Relaxed point defects in Zn2TaN3 (Cmc21)

Each is one defect in a periodic cell, named by the atoms that it adds and removes. Nearby atoms may have rearranged, and its site needn't be the most stable one. Unless it was free, the lattice is the bulk crystal's, which may come from another functional.

One interstitial Co atom (CoN36Ta12Zn24, charge +3, atomic moments summing to 3.6 μB), loosely relaxed in r2SCAN:
73
Lattice="-9.7975 0 0 -4.8988 8.5997 0 0 0 -10.7527" pbc="T T T"
Zn -8.043 0.907 -10.734
Ta -4.839 0.987 -10.735
Zn -6.519 3.776 -10.717
Zn -11.458 6.679 -10.728
Zn -8.101 6.651 -10.727
Co -2.254 2.726 -9.624
N -9.913 3.681 -8.856
N -4.95 0.854 -8.764
N -1.626 1.034 -8.752
N -4.906 6.569 -8.786
N -8.236 0.962 -8.716
N -6.445 3.823 -8.677
N -11.393 6.68 -8.709
N -8.249 6.684 -8.715
N -3.274 3.737 -8.567
Ta -9.764 1.868 -8.066
Ta -4.895 4.731 -8.063
Ta -9.821 7.58 -8.078
Zn -6.615 7.648 -8.067
Zn -6.612 1.918 -7.994
Zn -8.055 4.835 -8.024
Zn -13.02 7.662 -8.043
Zn -11.419 4.866 -7.946
Zn -3.396 1.675 -7.762
N -9.788 1.975 -6.105
N -4.905 4.831 -6.103
N -6.484 7.648 -6.062
N -9.8 7.701 -6.102
N -6.458 1.874 -5.989
N -11.374 4.765 -5.962
N -8.233 4.753 -6.042
N -13.136 7.63 -6.038
N -3.338 1.873 -5.852
Ta -4.915 6.728 -5.455
Ta -9.786 3.84 -5.404
Zn -6.606 3.77 -5.363
Zn -8.117 6.662 -5.359
Zn -8.108 0.91 -5.348
Ta -4.939 0.934 -5.33
Zn -1.645 0.896 -5.316
Zn -3.216 3.806 -5.326
Zn -11.501 6.687 -5.349
N -4.898 6.645 -3.481
N -9.748 3.751 -3.427
N -6.468 3.818 -3.352
N -4.879 0.886 -3.341
N -1.52 0.947 -3.289
N -8.19 0.958 -3.326
N -8.236 6.698 -3.333
N -11.354 6.762 -3.335
N -3.309 3.842 -3.224
Zn -3.176 1.892 -2.799
Ta -4.939 4.792 -2.794
Zn -11.365 4.86 -2.817
Ta -9.735 1.885 -2.738
Zn -8.076 4.813 -2.683
Ta -9.775 7.615 -2.675
Zn -6.571 7.624 -2.725
Zn -13.014 7.667 -2.668
Zn -6.569 1.936 -2.647
Zn -3.168 3.941 -0.833
N -4.916 4.848 -0.8
N -9.717 1.982 -0.743
N -11.24 4.821 -0.721
N -6.445 7.538 -0.68
N -9.747 7.749 -0.679
N -6.38 1.882 -0.614
N -8.126 4.759 -0.643
N -13.118 7.611 -0.634
N -3.176 1.963 -0.485
Zn -1.499 0.781 -0.221
Ta -9.699 3.865 -0.095
Ta -4.872 6.676 -0.03

One interstitial Co atom (CoN36Ta12Zn24, charge +1, atomic moments summing to 1.9 μB), loosely relaxed in r2SCAN:
73
Lattice="-9.7975 0 0 -4.8988 8.5997 0 0 0 -10.7527" pbc="T T T"
N -4.905 6.498 -8.977
Co -4.907 8.336 -8.976
N -4.902 0.864 -8.829
N -9.802 3.824 -8.847
N -3.323 3.797 -8.751
N -11.348 6.685 -8.764
N -8.247 6.674 -8.763
N -8.268 0.995 -8.692
N -1.525 1.002 -8.701
N -6.468 3.798 -8.747
Ta -4.892 4.717 -8.159
Zn -6.544 1.925 -8.066
Zn -3.244 1.929 -8.067
Zn -11.502 4.791 -8.076
Zn -8.09 4.789 -8.072
Ta -9.792 7.606 -8.132
Ta -9.79 2.032 -8.047
Zn -12.73 7.695 -7.857
Zn -6.867 7.687 -7.853
N -4.895 4.863 -6.175
N -9.794 7.699 -6.151
N -6.464 1.882 -6.051
N -3.337 1.876 -6.054
N -9.795 2.027 -6.074
N -11.37 4.77 -6.054
N -8.23 4.76 -6.053
N -13.119 7.636 -5.96
N -6.485 7.642 -5.957
Ta -4.905 0.961 -5.434
Zn -6.585 3.785 -5.411
Zn -3.214 3.787 -5.415
Ta -9.806 3.888 -5.388
Ta -4.907 6.695 -5.419
Zn -8.109 0.96 -5.346
Zn -1.692 0.962 -5.342
Zn -11.464 6.641 -5.34
Zn -8.137 6.637 -5.341
N -4.903 0.863 -3.455
N -9.803 3.76 -3.414
N -6.478 3.801 -3.396
N -3.316 3.792 -3.398
N -4.905 6.578 -3.447
N -8.231 0.96 -3.342
N -1.562 0.967 -3.339
N -11.356 6.682 -3.342
N -8.238 6.674 -3.341
Ta -4.892 4.689 -2.801
Ta -9.79 1.887 -2.743
Zn -6.58 1.918 -2.7
Zn -3.215 1.917 -2.696
Zn -11.501 4.781 -2.692
Zn -8.093 4.78 -2.689
Ta -9.792 7.604 -2.736
Zn -13.001 7.658 -2.736
Zn -6.594 7.658 -2.738
N -9.792 1.964 -0.755
N -4.895 4.738 -0.83
N -9.794 7.691 -0.753
N -6.467 1.865 -0.672
N -3.334 1.861 -0.671
N -11.372 4.75 -0.675
N -8.224 4.742 -0.673
N -13.124 7.602 -0.721
N -6.479 7.608 -0.723
Ta -4.907 6.633 -0.224
Zn -8.113 0.908 -0.067
Zn -1.686 0.909 -0.067
Ta -4.905 0.952 -0.064
Ta -9.804 3.843 -0.077
Zn -6.589 3.76 -0.028
Zn -3.21 3.763 -0.031
Zn -11.498 6.644 -0.04
Zn -8.102 6.644 -0.041

One interstitial Co atom (CoN36Ta12Zn24, charge -1), loosely relaxed in r2SCAN:
73
Lattice="-9.7975 0 0 -4.8988 8.5997 0 0 0 -10.7527" pbc="T T T"
Zn -8.156 6.617 -10.736
Co -10.11 5.478 -8.983
N -4.893 0.954 -8.882
N -8.2 0.935 -8.772
N -1.559 0.998 -8.773
N -9.71 3.677 -8.829
N -6.507 3.827 -8.761
N -3.46 3.78 -8.776
N -4.903 6.61 -8.844
N -11.333 6.836 -8.684
N -8.14 6.757 -8.693
Ta -9.758 1.883 -8.153
Zn -6.586 1.916 -8.114
Zn -3.211 1.904 -8.109
Ta -4.966 4.753 -8.137
Zn -13.026 7.676 -8.078
Ta -9.704 7.716 -8.084
Zn -6.518 7.723 -8.065
Zn -8.032 4.837 -7.993
Zn -11.834 4.718 -7.854
N -6.473 1.891 -6.071
N -3.325 1.881 -6.07
N -9.787 1.97 -6.146
N -4.919 4.838 -6.149
N -9.772 7.748 -6.077
N -8.226 4.772 -5.995
N -13.131 7.616 -6.047
N -6.44 7.642 -6.03
N -11.426 4.747 -5.944
Ta -9.809 3.83 -5.458
Zn -8.118 0.924 -5.395
Zn -1.674 0.938 -5.382
Ta -4.905 1.003 -5.417
Zn -6.592 3.774 -5.384
Zn -3.278 3.757 -5.354
Zn -11.464 6.685 -5.402
Zn -8.097 6.683 -5.384
Ta -4.896 6.7 -5.431
N -9.792 3.724 -3.487
N -4.901 6.607 -3.451
N -8.229 0.945 -3.367
N -4.904 0.899 -3.44
N -1.566 0.967 -3.358
N -6.468 3.825 -3.375
N -3.371 3.805 -3.361
N -11.36 6.711 -3.378
N -8.215 6.711 -3.369
Zn -11.497 4.79 -2.8
Zn -8.114 4.806 -2.752
Ta -9.785 7.622 -2.771
Ta -9.786 1.877 -2.739
Zn -6.595 1.928 -2.705
Zn -3.205 1.923 -2.687
Ta -4.912 4.744 -2.746
Zn -12.999 7.655 -2.686
Zn -6.581 7.668 -2.681
N -9.787 1.965 -0.774
N -11.439 4.708 -0.826
N -8.214 4.755 -0.769
N -4.922 4.828 -0.767
N -9.79 7.707 -0.801
N -6.478 1.895 -0.696
N -3.335 1.879 -0.686
N -13.115 7.582 -0.666
N -6.474 7.61 -0.666
Ta -4.914 0.972 -0.096
Ta -9.824 3.932 -0.11
Ta -4.911 6.694 -0.073
Zn -8.125 0.918 -0.036
Zn -1.671 0.929 -0.034
Zn -6.633 3.784 -0.035
Zn -3.22 3.784 -0.047
Zn -11.455 6.588 -0.044

One interstitial Co atom (CoN36Ta12Zn24, atomic moments summing to 1 μB), loosely relaxed in r2SCAN:
73
Lattice="-9.7975 0 0 -4.8988 8.5997 0 0 0 -10.7527" pbc="T T T"
Co -4.896 8.357 -9.004
N -9.799 3.823 -8.861
N -4.905 6.521 -8.913
N -4.905 0.87 -8.828
N -6.476 3.807 -8.752
N -3.315 3.802 -8.753
N -11.344 6.688 -8.758
N -8.249 6.681 -8.757
N -8.254 0.99 -8.675
N -1.542 0.993 -8.685
Ta -4.892 4.725 -8.166
Zn -6.559 1.934 -8.07
Zn -3.234 1.933 -8.069
Ta -9.792 2.007 -8.058
Zn -11.493 4.788 -8.091
Zn -8.097 4.789 -8.088
Ta -9.791 7.612 -8.129
Zn -12.779 7.676 -7.878
Zn -6.812 7.676 -7.881
N -4.894 4.845 -6.169
N -9.794 2.023 -6.072
N -11.37 4.762 -6.06
N -8.227 4.754 -6.06
N -9.793 7.703 -6.146
N -6.463 1.884 -6.047
N -3.339 1.879 -6.048
N -13.111 7.624 -5.953
N -6.49 7.631 -5.955
Zn -8.113 0.952 -5.359
Ta -4.906 0.964 -5.428
Zn -1.688 0.953 -5.357
Zn -6.578 3.788 -5.401
Zn -3.22 3.789 -5.405
Ta -9.804 3.879 -5.397
Zn -11.46 6.635 -5.352
Zn -8.138 6.633 -5.353
Ta -4.906 6.684 -5.432
N -4.905 6.574 -3.461
N -4.905 0.868 -3.448
N -9.802 3.761 -3.422
N -6.472 3.805 -3.379
N -3.322 3.799 -3.382
N -11.349 6.68 -3.353
N -8.245 6.673 -3.353
N -8.23 0.963 -3.35
N -1.566 0.97 -3.348
Ta -9.792 1.887 -2.751
Ta -4.892 4.706 -2.768
Zn -6.594 7.654 -2.751
Zn -6.587 1.917 -2.683
Zn -3.211 1.918 -2.681
Zn -11.5 4.783 -2.692
Zn -8.094 4.783 -2.689
Ta -9.792 7.605 -2.739
Zn -13.002 7.654 -2.75
N -9.793 1.974 -0.774
N -4.894 4.776 -0.799
N -13.094 7.588 -0.758
N -6.507 7.597 -0.758
N -9.795 7.69 -0.756
N -6.482 1.856 -0.658
N -3.325 1.851 -0.658
N -11.374 4.747 -0.681
N -8.223 4.744 -0.68
Ta -4.907 6.714 -0.176
Ta -4.907 0.951 -0.062
Ta -9.803 3.843 -0.085
Zn -8.145 0.876 -0.036
Zn -1.658 0.879 -0.035
Zn -6.579 3.77 -0.029
Zn -3.22 3.771 -0.03
Zn -11.498 6.64 -0.035
Zn -8.102 6.642 -0.036

One interstitial Co atom (CoN36Ta12Zn24, charge +2, atomic moments summing to 2.8 μB), loosely relaxed in r2SCAN:
73
Lattice="-9.7975 0 0 -4.8988 8.5997 0 0 0 -10.7527" pbc="T T T"
Zn -8.043 0.923 -10.744
Zn -6.56 3.778 -10.727
Zn -8.102 6.648 -10.731
Zn -11.449 6.699 -10.737
Co -2.09 2.69 -9.482
N -9.975 3.642 -8.891
N -4.946 0.853 -8.786
N -4.915 6.597 -8.799
N -1.57 0.948 -8.718
N -8.21 0.959 -8.724
N -6.468 3.825 -8.697
N -3.322 3.82 -8.696
N -11.385 6.697 -8.715
N -8.256 6.678 -8.717
Ta -9.75 1.837 -8.058
Ta -4.896 4.74 -8.098
Ta -9.816 7.587 -8.08
Zn -6.607 7.625 -8.054
Zn -13.022 7.66 -8.052
Zn -6.602 1.928 -8.008
Zn -8.051 4.838 -8.025
Zn -11.466 4.876 -7.964
Zn -3.429 1.716 -7.799
N -9.778 1.969 -6.089
N -4.891 4.829 -6.124
N -9.795 7.702 -6.102
N -6.442 1.877 -5.996
N -8.231 4.744 -6.044
N -11.368 4.762 -5.984
N -13.13 7.622 -6.041
N -6.479 7.628 -6.041
N -3.329 1.87 -5.889
Ta -4.905 6.707 -5.45
Zn -8.089 0.904 -5.356
Ta -9.792 3.84 -5.404
Zn -6.587 3.777 -5.366
Zn -8.116 6.652 -5.358
Ta -4.919 0.94 -5.334
Zn -1.654 0.894 -5.318
Zn -3.217 3.803 -5.337
Zn -11.494 6.675 -5.347
N -4.886 6.627 -3.473
N -9.765 3.758 -3.428
N -6.459 3.826 -3.351
N -4.859 0.887 -3.349
N -1.53 0.949 -3.298
N -8.179 0.951 -3.341
N -3.315 3.833 -3.287
N -11.346 6.749 -3.336
N -8.228 6.69 -3.336
Ta -9.735 1.879 -2.766
Zn -11.431 4.842 -2.774
Ta -4.909 4.772 -2.778
Zn -6.559 1.934 -2.662
Zn -3.159 1.93 -2.688
Zn -8.08 4.804 -2.682
Ta -9.767 7.616 -2.685
Zn -6.564 7.626 -2.731
Zn -13.004 7.665 -2.67
N -9.709 1.969 -0.787
N -4.93 4.858 -0.786
N -11.28 4.839 -0.73
N -6.452 7.55 -0.689
N -9.741 7.751 -0.693
N -6.379 1.891 -0.631
N -8.165 4.758 -0.64
N -13.118 7.623 -0.64
N -3.179 1.961 -0.496
Zn -3.221 3.978 -0.441
Zn -1.522 0.804 -0.218
Ta -9.75 3.852 -0.124
Ta -4.83 0.999 -0.003
Ta -4.88 6.696 -0.035

One interstitial Co atom (CoN36Ta12Zn24, charge +4, atomic moments summing to 4.4 μB), loosely relaxed in r2SCAN:
73
Lattice="-9.7975 0 0 -4.8988 8.5997 0 0 0 -10.7527" pbc="T T T"
Zn -8.038 0.898 -10.732
Ta -4.84 0.989 -10.736
Zn -6.512 3.78 -10.712
Zn -11.461 6.673 -10.718
Zn -8.104 6.656 -10.715
Co -2.309 2.714 -9.654
N -4.95 0.853 -8.767
N -1.633 1.05 -8.761
N -9.873 3.697 -8.844
N -4.903 6.569 -8.781
N -8.234 0.957 -8.717
N -6.45 3.827 -8.679
N -11.387 6.675 -8.707
N -8.243 6.689 -8.707
N -3.271 3.739 -8.557
Ta -9.766 1.875 -8.079
Ta -4.894 4.731 -8.062
Ta -9.82 7.586 -8.075
Zn -6.611 7.648 -8.062
Zn -6.613 1.919 -8
Zn -8.059 4.832 -8.018
Zn -13.017 7.659 -8.041
Zn -11.409 4.855 -7.95
Zn -3.393 1.68 -7.756
N -9.782 1.984 -6.112
N -4.905 4.834 -6.097
N -9.8 7.702 -6.097
N -6.479 7.655 -6.062
N -6.462 1.878 -5.997
N -11.379 4.771 -5.959
N -8.227 4.765 -6.034
N -13.125 7.634 -6.038
N -3.333 1.874 -5.844
Ta -4.912 6.727 -5.457
Ta -9.783 3.845 -5.408
Zn -6.598 3.77 -5.363
Zn -8.114 6.673 -5.351
Zn -8.108 0.918 -5.349
Ta -4.94 0.938 -5.337
Zn -1.629 0.906 -5.319
Zn -3.224 3.809 -5.333
Zn -11.495 6.691 -5.337
N -4.905 6.648 -3.483
N -9.747 3.746 -3.431
N -6.483 3.815 -3.355
N -4.884 0.883 -3.345
N -1.517 0.94 -3.289
N -8.182 0.951 -3.33
N -8.236 6.696 -3.325
N -11.362 6.751 -3.324
N -3.312 3.844 -3.208
Zn -3.176 1.886 -2.855
Zn -11.362 4.846 -2.827
Ta -4.955 4.797 -2.8
Ta -9.731 1.881 -2.74
Zn -8.084 4.806 -2.677
Ta -9.778 7.623 -2.669
Zn -6.572 7.625 -2.709
Zn -13.023 7.664 -2.662
Zn -6.569 1.936 -2.643
Zn -3.185 3.926 -0.896
N -4.926 4.849 -0.808
N -9.704 1.979 -0.746
N -11.254 4.8 -0.704
N -6.446 7.538 -0.671
N -9.752 7.748 -0.678
N -6.382 1.886 -0.614
N -8.13 4.764 -0.644
N -13.116 7.602 -0.637
N -3.17 1.96 -0.478
Zn -1.475 0.781 -0.207
Ta -9.698 3.857 -0.085
Ta -4.872 6.668 -0.024
